Relaxed surfaces of OsBeSi (Fdd2)

Miller indices refer to the conventional cell with roughly a = 8.2 Å, b = 4.4 Å, c = 7.6 Å. A slab's termination, or an adsorbate's site, needn't be the most stable one. Unless it was free, the lattice is the bulk crystal's, which may come from another functional.

A (100) slab (8 Be, 8 Os and 8 Si atoms), relaxed in r2SCAN:
24
Lattice="4.3606 0 0 -2.1803 3.8095 0 0 0 28.711" pbc="T T F"
Si 3.264 0.639 7.12
Os 1.088 1.908 7.244
Be -1.058 3.205 7.165
Be -0.013 1.29 9.207
Si 2.183 2.612 9.218
Os 2.178 0.006 9.258
Si 1.087 0.706 11.284
Os -1.091 1.911 11.288
Be 1.09 3.196 11.282
Os 4.358 0.003 13.332
Be 2.178 1.294 13.332
Si -0.002 2.609 13.331
Si 3.268 0.704 15.38
Os 1.087 1.908 15.379
Be -1.092 3.199 15.379
Os 2.18 0.006 17.423
Be 0 1.291 17.429
Si 2.177 2.61 17.427
Si 1.093 0.707 19.493
Os -1.092 1.911 19.453
Be 1.077 3.195 19.504
Os -0.002 0.003 21.467
Be 2.212 1.3 21.546
Si -0.006 2.543 21.591

A (113) slab (10 Be, 10 Os and 10 Si atoms), relaxed in r2SCAN with the first 12 atoms held:
30
Lattice="4.6389 0 0 1.5646 6.917 0 0 0 23.4414" pbc="T T F"
Os 1.295 0.557 9.84
Si 4.909 2.829 9.892
Be 3.884 5.158 9.856
Be 1.565 4.109 11.446
Os 5.179 6.425 11.43
Si 2.589 1.78 11.482
Be 4.909 1.453 11.976
Os 3.884 3.77 11.96
Si 2.859 6.041 12.012
Os 1.565 2.721 13.549
Be 2.589 0.404 13.566
Si 5.179 4.992 13.602
Si 3.786 2.252 7.323
Be 2.531 4.566 7.287
Os 6.124 6.912 7.348
Si 3.799 6.47 7.65
Be 1.342 1.903 7.77
Os 4.882 4.311 7.795
Be 3.58 0.857 9.285
Os 2.582 3.198 9.313
Si 1.578 5.489 9.396
Os 0.275 0.079 14.091
Si 3.903 2.365 14.13
Be 2.846 4.656 14.086
Os 4.182 5.913 15.637
Si 1.636 1.304 15.738
Be 5.17 3.592 15.772
Be 3.837 0.994 16.084
Os 2.89 3.286 16.057
Si 1.832 5.479 16.178

A (111) slab (20 Be, 20 Os and 20 Si atoms), relaxed in r2SCAN with the first 32 atoms held:
60
Lattice="5.5926 0 0 -0.4029 7.0803 0 0 0 31.5574" pbc="T T F"
Be 4.714 0.599 11.751
Be 1.716 4.139 11.751
Os 2.796 2.014 12.029
Os -0.201 5.554 12.029
Os 0 2.686 12.888
Os 2.595 6.226 12.888
Si 1.024 0.513 13.202
Si 3.619 4.053 13.202
Si 3.82 1.185 14.061
Si 0.822 4.725 14.061
Be 1.918 2.613 14.328
Be 4.513 6.153 14.328
Be 4.714 3.285 15.187
Be 1.716 6.825 15.187
Os 0.202 1.16 15.464
Os 2.796 4.7 15.464
Os 2.998 1.831 16.323
Os 0 5.371 16.323
Si 1.024 3.199 16.638
Si 3.619 6.739 16.638
Si 1.225 0.33 17.496
Si 3.82 3.87 17.496
Be 4.916 1.759 17.763
Be 1.918 5.299 17.763
Be 2.119 2.43 18.622
Be 4.714 5.97 18.622
Os 3.199 0.305 18.9
Os 0.202 3.845 18.9
Os 0.403 0.977 19.758
Os 2.998 4.517 19.758
Si 4.022 2.344 20.073
Si 1.024 5.885 20.073
Si 3.509 2.969 7.147
Be 1.467 3.623 7.457
Be 4.389 0.802 7.678
Be 1.583 1.407 8.258
Be 4.257 5.014 8.361
Os 5.344 2.849 8.618
Os 2.39 6.501 8.718
Os 0.017 0.008 9.452
Os 2.585 3.576 9.494
Si 0.611 4.927 9.652
Si 3.557 1.393 9.773
Si 0.82 2.036 10.636
Si 3.428 5.585 10.632
Be 4.539 3.487 10.874
Be 1.51 7.008 10.913
Si 1.231 2.984 20.944
Si 3.835 6.552 20.926
Be 2.327 0.887 21.182
Be 4.942 4.439 21.159
Be 2.123 5.087 22.003
Be 5.114 1.558 22.217
Os 3.238 2.935 22.303
Os 0.206 6.53 22.297
Os 3.379 0.056 23.143
Os 0.425 3.658 23.113
Si 4.096 5.032 23.327
Si 1.508 1.548 23.385
Si 1.448 5.556 24.157

A (101) slab (10 Be, 10 Os and 10 Si atoms), relaxed in r2SCAN with the first 10 atoms held:
30
Lattice="4.3606 0 0 0 5.5926 0 0 0 27.3643" pbc="T T F"
Be 2.18 0.878 11.807
Be 1.09 3.675 11.807
Si 0 1.773 12.768
Si 3.27 4.569 12.768
Os 2.18 2.595 13.652
Os 1.09 5.391 13.652
Be 3.27 0.677 14.596
Be 0 3.473 14.596
Si 1.09 1.571 15.557
Si 2.18 4.367 15.557
Si 0.026 2.297 7.337
Si 3.244 5.093 7.337
Os 1.057 0.265 8.109
Os 2.214 3.061 8.109
Be 3.252 1.132 9.048
Be 0.018 3.928 9.048
Si 1.083 1.973 9.967
Si 2.188 4.77 9.967
Os 0.004 0.005 10.88
Os 3.266 2.801 10.88
Os 3.285 2.38 16.44
Os 4.346 5.177 16.44
Be 2.198 0.488 17.375
Be 1.073 3.285 17.375
Si 0.004 1.383 18.416
Si 3.266 4.179 18.416
Os 2.16 2.202 19.147
Os 1.111 4.998 19.147
Be 3.189 0.268 19.916
Be 0.081 3.064 19.916
